Relaxed structures from a DFT study of the recoil ejection of Br from the surface of Si(111), with one H on each top Si atom, then modified (H replaced by Br: 7.8 per nm²)

They can include metastable forms, forms that only their symmetry keeps from distorting, and reference structures, such as a clean host or a free molecule. Many lattices were held, and may come from another functional. Learned potentials proposed many of the starting structures, and made any amorphous part.

A slab (9 Br, 9 H and 54 Si atoms), relaxed in r2SCAN with the first 27 atoms held:
72
Lattice="11.531 0 0 -5.7655 9.9861 0 0 0 24.8" pbc="T T F"
H 1.922 1.11 2
H 5.765 1.11 2
H 9.609 1.11 2
H 0 4.438 2
H 3.844 4.438 2
H 7.687 4.438 2
H -1.922 7.767 2
H 1.922 7.767 2
H 5.766 7.767 2
Si 1.922 1.11 3.496
Si 5.765 1.11 3.496
Si 9.609 1.11 3.496
Si 0 4.438 3.496
Si 3.844 4.438 3.496
Si 7.687 4.438 3.496
Si -1.922 7.767 3.496
Si 1.922 7.767 3.496
Si 5.766 7.767 3.496
Si 0 0 4.28
Si 3.844 0 4.28
Si 7.687 0 4.28
Si -1.922 3.329 4.28
Si 1.922 3.329 4.28
Si 5.766 3.329 4.28
Si -3.844 6.657 4.28
Si 0 6.657 4.28
Si 3.844 6.657 4.28
Si 0 0.001 6.629
Si 3.843 0.001 6.629
Si 7.687 0.001 6.629
Si -1.922 3.329 6.629
Si 1.921 3.329 6.629
Si 5.765 3.329 6.629
Si -3.844 6.658 6.629
Si 0 6.658 6.629
Si 3.843 6.658 6.629
Si 0 2.22 7.415
Si 3.843 2.22 7.415
Si 7.687 2.22 7.415
Si -1.922 5.548 7.415
Si 1.922 5.548 7.415
Si 5.765 5.548 7.415
Si -3.844 8.877 7.415
Si 0 8.877 7.415
Si 3.843 8.877 7.415
Si -0.001 2.219 9.771
Si 3.843 2.219 9.771
Si 7.687 2.219 9.771
Si -1.922 5.548 9.771
Si 1.921 5.548 9.771
Si 5.765 5.548 9.771
Si -3.844 8.876 9.771
Si -0.001 8.876 9.771
Si 3.843 8.876 9.771
Si 1.921 1.109 10.538
Si 5.765 1.109 10.538
Si 9.609 1.109 10.538
Si -0.001 4.438 10.538
Si 3.843 4.438 10.538
Si 7.687 4.438 10.538
Si -1.922 7.767 10.538
Si 1.921 7.767 10.538
Si 5.765 7.767 10.538
Br 1.922 1.112 12.764
Br 5.765 1.112 12.764
Br 9.609 1.112 12.764
Br 0 4.44 12.764
Br 3.844 4.44 12.764
Br 7.687 4.441 12.764
Br -1.923 7.77 12.764
Br 1.922 7.77 12.764
Br 5.766 7.769 12.764
